Relaxed structures: SrInAlTeSe3

In SrInAlTeSe3, every In atom was replaced by Sc, Ga or Tl. Each began in the structure of SrInAlTeSe3, and the atoms and the lattice relaxed within its symmetry.

SrScAlTeSe3 (Aem2), relaxed in PBEsol:
{"group": "Aem2", "cell": {"a": 6.689, "b": 11.149, "c": 10.632}, "sites": [["Al", "4c", 0.0042, 0.25, 0.2387], ["Sc", "4c", 0.4619, 0.25, 0.7971], ["Se", "4c", 0.2057, 0.25, 0.4247], ["Se", "8d", 0.2228, 0.0805, 0.7393], ["Sr", "4a", 0, 0, 0.4886], ["Te", "4c", 0.2973, 0.25, 0.0723]]}

SrGaAlTeSe3 (Aem2), relaxed in PBEsol:
{"group": "Aem2", "cell": {"a": 6.304, "b": 11.005, "c": 11.118}, "sites": [["Al", "4c", 0.0007, 0.25, 0.7519], ["Ga", "4c", 0.4886, 0.25, 0.7587], ["Se", "4c", 0.2442, 0.25, 0.4185], ["Se", "8d", 0.2401, 0.08, 0.7521], ["Sr", "4a", 0, 0, 0.4964], ["Te", "4c", 0.2638, 0.25, 0.0703]]}

SrTlAlTeSe3 (Aem2), relaxed in PBEsol:
{"group": "Aem2", "cell": {"a": 6.768, "b": 11.156, "c": 11.155}, "sites": [["Al", "4c", 0.0036, 0.25, 0.2526], ["Se", "4c", 0.2174, 0.25, 0.426], ["Se", "8d", 0.2079, 0.076, 0.7499], ["Sr", "4a", 0, 0, 0.4961], ["Te", "4c", 0.2419, 0.25, 0.0651], ["Tl", "4c", 0.4873, 0.25, 0.7605]]}

SrGaAlTeSe3 (Aem2), held on the lattice of SrInAlTeSe3, relaxed in r2SCAN:
{"group": "Aem2", "cell": {"a": 6.7, "b": 11.292, "c": 11.384}, "sites": [["Al", "4c", 0.0005, 0.25, 0.2528], ["Ga", "4c", 0.486, 0.25, 0.7575], ["Se", "4c", 0.2449, 0.25, 0.41], ["Se", "8d", 0.2357, 0.0887, 0.7529], ["Sr", "4a", 0, 0, 0.4956], ["Te", "4c", 0.2599, 0.25, 0.0783]]}

SrGaAlTeSe3 (Aem2), held on the lattice of SrInAlTeSe3, relaxed in PBEsol:
{"group": "Aem2", "cell": {"a": 6.637, "b": 11.106, "c": 11.146}, "sites": [["Al", "4c", 0.0023, 0.25, 0.2525], ["Ga", "4c", 0.4848, 0.25, 0.758], ["Se", "4c", 0.246, 0.25, 0.4148], ["Se", "8d", 0.2344, 0.0846, 0.7523], ["Sr", "4a", 0, 0, 0.4964], ["Te", "4c", 0.2624, 0.25, 0.0737]]}
